Relaxed structures from a DFT study of the aqueous equilibrium [WO(O2)2(H2O)2] + H2O2 ⇌ [WO(HO2)(H2O2)(O2)(OH)] + H2O; ligand, in any protonation state: peroxide

They can include metastable forms and fragments. Learned potentials proposed many of the starting structures.

A dissolved species (4 H, 8 O and 1 W atoms, singlet), relaxed in B3LYP-D4 in a continuum of water:
13
pbc="F F F"
W -0.394 -0.316 -0.895
O -1.63 -1.144 0.749
O -2.193 -0.09 -0.087
O 1.299 -1.018 -0.163
O 2.261 -0.137 0.433
O -0.861 1.181 -2.037
O 0.572 0.837 -2.098
O 0.077 1.271 0.679
O -0.704 -1.714 -1.832
H -1.486 -0.722 1.624
H 2.608 -0.691 1.157
H 0.973 1.108 1.043
H -0.523 1.436 1.426

A dissolved species (6 H, 9 O and 1 W atoms, singlet), relaxed in B3LYP-D4 in a continuum of water:
16
pbc="F F F"
W 0.087 -0.494 -0.693
O 0.419 1.484 -0.787
O 1.374 2.051 0.122
O -0.927 0.14 -2.252
O -1.224 -1.239 -1.953
O 2.004 -0.816 -0.661
O 1.419 -1.119 -1.963
O -0.343 -2.16 0.188
O -1.809 0.182 0.276
O 0.718 -0.072 1.366
H 0.948 2.897 0.355
H 0.157 -2.329 1.004
H -1.807 1.092 0.622
H -2.152 -0.389 0.986
H 0.014 -0.061 2.038
H 1.122 0.833 1.352

A dissolved species (4 H, 8 O and 1 W atoms, singlet), relaxed in B3LYP-D4 in a continuum of water:
13
pbc="F F F"
W -0.399 -0.107 -0.857
O -0.928 -1.216 0.946
O -1.937 -0.324 0.39
O 1.553 -0.283 -0.608
O 1.851 -1.637 -0.202
O -1.337 1.37 -1.674
O 0.073 1.301 -2.099
O 0.108 1.5 0.767
O -0.709 -1.444 -1.874
H -0.645 -0.791 1.787
H 2.067 -1.524 0.743
H -0.595 1.801 1.368
H 0.897 1.354 1.315

A dissolved species (6 H, 9 O and 1 W atoms, singlet), relaxed in B3LYP-D4 in a continuum of water:
16
pbc="F F F"
W 0.737 0.514 0.461
O 0.809 -2.481 0.153
O 1.571 -1.271 0.001
O -2.102 1.467 0.692
O -0.774 1.849 0.298
O 1.591 2.139 -0.207
O 2.467 0.984 -0.317
O 1.061 0.605 2.14
O -0.904 -0.764 0.773
O 0.073 0.234 -1.768
H 0.853 -2.857 -0.747
H -2.134 1.718 1.635
H -1.786 -0.372 0.588
H -0.77 -1.679 0.428
H 0.115 -0.665 -2.133
H -0.806 0.581 -1.996

A dissolved species (4 H, 8 O and 1 W atoms, singlet), relaxed in B3LYP-D4 in a continuum of water:
13
pbc="F F F"
W 0.828 -0.199 -0.471
O -0.245 -0.293 -2.113
O 0.852 -1.273 -2.078
O -0.177 2.258 1.151
O -0.657 1.254 0.255
O 1.939 -1.515 0.408
O 1.271 -0.642 1.388
O 1.906 1.085 -0.812
O -0.96 -1.53 0.17
H -0.315 3.068 0.621
H -1.465 0.901 0.683
H -1.8 -1.491 -0.316
H -1.177 -1.623 1.113

A dissolved species (4 H, 8 O and 1 W atoms, singlet), relaxed in B3LYP-D4 in a continuum of water:
13
pbc="F F F"
W 1.096 -0.164 0.511
O -0.934 0.891 -0.63
O -2.089 0.042 -0.535
O -0.546 -1.499 1.007
O -0.34 -0.34 1.873
O 1.936 1.436 -0.17
O 1.285 1.662 1.139
O 2.356 -1.032 1.264
O 1.118 -0.928 -1.245
H -2.263 -0.171 -1.473
H 0.949 -0.363 -2.016
H -1.231 1.705 -0.176
H -1.337 -1.239 0.45

A dissolved species (4 H, 8 O and 1 W atoms, singlet), relaxed in B3LYP-D4 in a continuum of water:
13
pbc="F F F"
W -0.666 0.214 -0.504
O 0.528 -0.023 1.071
O 1.904 -0.394 0.903
O -1.654 -1.027 -1.611
O -2.543 -0.201 -0.819
O -1.621 1.171 0.941
O -0.849 2.183 1.607
O 0.886 -1.025 -1.347
O -0.191 1.549 -1.451
H 1.99 -1.13 1.54
H -0.076 1.679 1.943
H 0.648 -1.945 -1.564
H 1.643 -1.053 -0.708

A dissolved species (6 H, 9 O and 1 W atoms, singlet), relaxed in B3LYP-D4 in a continuum of water:
16
pbc="F F F"
W 0.128 -0.294 0.546
O 1.787 -0.121 1.566
O 0.63 0.261 2.351
O 1.194 -0.93 -2.138
O 1.568 -0.618 -0.796
O -1.598 0.179 1.381
O -2.824 0.174 0.666
O -0.933 0.009 -1.023
O 0.467 1.916 0.216
O -0.135 -2.129 0.777
H -2.527 0.118 -0.276
H 1.843 -0.414 -2.652
H -0.923 -2.463 1.241
H 1.192 2.325 0.72
H 0.602 2.171 -0.713
H -0.468 -0.184 -1.866

A dissolved species (6 H, 9 O and 1 W atoms, singlet), relaxed in B3LYP-D4 in a continuum of water:
16
pbc="F F F"
W 0.301 0.808 -0.2
O 1.546 0.026 1.178
O 2.353 -1.106 0.861
O -0.148 1.68 1.549
O -1.092 2.31 0.658
O -1.131 0.723 -1.548
O -1.395 -0.469 -2.287
O 1.267 2.079 -0.837
O 0.947 -0.676 -1.217
O -1.224 -0.702 0.773
H 1.995 -1.793 1.455
H -1.96 1.904 0.879
H -0.538 -0.957 -2.201
H 1.576 -1.262 -0.738
H -1.616 -1.344 0.156
H -0.881 -1.22 1.519

A dissolved species with 12 outer waters (28 H, 20 O and 1 W atoms, singlet), relaxed in B3LYP-D4 in a continuum of water:
49
pbc="F F F"
W -0.013 1.311 1.509
O -1.844 2.597 0.569
O -3.096 1.886 0.619
O -1.8 0.264 2.066
O -1.358 1.316 2.977
O 1.078 2.766 0.812
O 0.534 3.062 2.152
O 1.121 0.22 2.169
O -0.171 0.58 -0.262
H -3.205 1.609 -0.36
H -0.384 1.173 -1.05
H -2.049 3.459 1.071
H -2.552 0.713 1.529
O 1.652 -0.969 -1.6
H 1.009 -0.463 -1.048
H 1.175 -1.774 -1.857
O -3.236 1.286 -1.892
H -3.31 0.328 -2.021
H -2.323 1.519 -2.194
O 2.477 -5.667 1.338
H 1.796 -6.137 0.833
H 3.094 -5.301 0.657
O -0.661 2.018 -2.409
H 0.047 1.659 -3
H -0.387 2.927 -2.136
O 4.218 -4.406 -0.386
H 4.007 -4.523 -1.325
H 3.937 -3.477 -0.172
O -1.044 -2.712 1.922
H -1.288 -2.407 1.014
H -1.271 -1.954 2.482
O -2.319 4.809 1.81
H -2.256 4.693 2.772
H -3.217 5.145 1.656
O -1.697 -1.712 -0.57
H -1.225 -0.852 -0.484
H -2.638 -1.48 -0.579
O 3.352 -1.944 0.415
H 2.712 -2.288 1.087
H 2.789 -1.572 -0.299
O 0.147 4.391 -1.295
H -0.616 4.92 -1.017
H 0.438 3.925 -0.482
O 1.682 -3.136 2.251
H 0.718 -2.992 2.102
H 1.858 -4.066 1.98
O 1.397 0.813 -3.744
H 1.555 0.121 -3.058
H 1.168 0.323 -4.549

A dissolved species with 12 outer waters (28 H, 20 O and 1 W atoms, singlet), relaxed in B3LYP-D4 in a continuum of water:
49
pbc="F F F"
W 0.717 -1.574 1.935
O -1.112 -0.624 0.74
O -2.322 -1.394 0.835
O -1.017 -2.705 2.578
O -0.714 -1.495 3.336
O 1.713 -0.144 1.08
O 1.034 0.313 2.31
O 1.905 -2.408 2.853
O 0.762 -2.605 0.351
H -2.49 -1.6 -0.14
H 0.542 -2.248 -0.561
H -1.436 0.327 1.005
H -1.756 -2.414 1.936
O 1.17 0.815 -1.497
H 1.187 0.599 -0.541
H 0.425 1.454 -1.623
O 0.182 -1.661 -2.053
H 0.645 -2.127 -2.79
H 0.562 -0.748 -1.998
O -2.09 1.614 1.355
H -2.262 1.481 2.319
H -1.442 2.362 1.249
O -2.481 -1.511 -1.749
H -1.519 -1.618 -1.984
H -2.973 -2.168 -2.264
O 2.304 3.352 1.212
H 2.723 3.103 0.35
H 2.682 4.216 1.433
O 4.194 -3.177 1.17
H 3.459 -2.952 1.771
H 3.782 -3.179 0.293
O -0.407 3.603 0.686
H -0.495 3.381 -0.267
H 0.554 3.502 0.888
O -0.858 2.6 -1.879
H -1.722 2.119 -1.775
H -0.901 3.06 -2.731
O 1.488 -2.997 -4.065
H 0.924 -3.188 -4.831
H 1.793 -3.868 -3.765
O 3.276 2.575 -1.249
H 4.104 2.073 -1.201
H 2.578 1.901 -1.438
O -3.121 1.225 -1.294
H -2.95 0.28 -1.493
H -2.968 1.31 -0.331
O -2.402 0.743 3.919
H -3.306 0.509 4.181
H -1.962 -0.111 3.735

A dissolved species with 12 outer waters (28 H, 20 O and 1 W atoms, singlet), relaxed in B3LYP-D4 in a continuum of water:
49
pbc="F F F"
W 0.858 0.403 -1.608
O -0.549 -0.844 -0.671
O -1.108 0.287 -1.403
O 2.412 -0.24 -0.532
O 2.164 -1.426 0.242
O 0.691 2.163 -2.4
O 2.085 1.861 -2.025
O 0.567 1.586 0.359
O 1.021 -0.625 -2.97
H -0.826 -0.699 0.362
H 1.945 -1.035 1.129
H -0.363 1.817 0.623
H 0.97 1.146 1.154
O 1.659 4.17 0.248
H 1.275 3.264 0.273
H 1.214 4.648 0.964
O 1.825 0.258 2.335
H 1.644 0.23 3.286
H 2.74 0.623 2.212
O -3.818 2.085 -0.611
H -4.626 2.559 -0.364
H -4.105 1.152 -0.796
O -1.35 -0.556 1.652
H -1.624 0.402 1.683
H -0.648 -0.666 2.314
O -1.936 -3.896 -0.957
H -0.96 -3.793 -0.852
H -2.106 -4.839 -0.813
O 4.17 1.046 1.278
H 4.248 2.016 1.105
H 3.718 0.687 0.487
O -1.925 2.014 1.266
H -2.091 2.685 1.945
H -2.664 2.084 0.597
O -3.43 -2.232 0.64
H -2.775 -1.709 1.142
H -2.883 -2.852 0.096
O 4.319 3.745 0.725
H 3.363 3.966 0.584
H 4.593 4.277 1.487
O 0.811 -3.632 -0.783
H 1.251 -4.352 -0.305
H 1.221 -2.806 -0.44
O -4.489 -0.489 -1.164
H -4.126 -1.131 -0.497
H -5.444 -0.65 -1.177
O 1.063 -3.951 -3.552
H 0.992 -3.841 -2.577
H 1.029 -4.909 -3.691
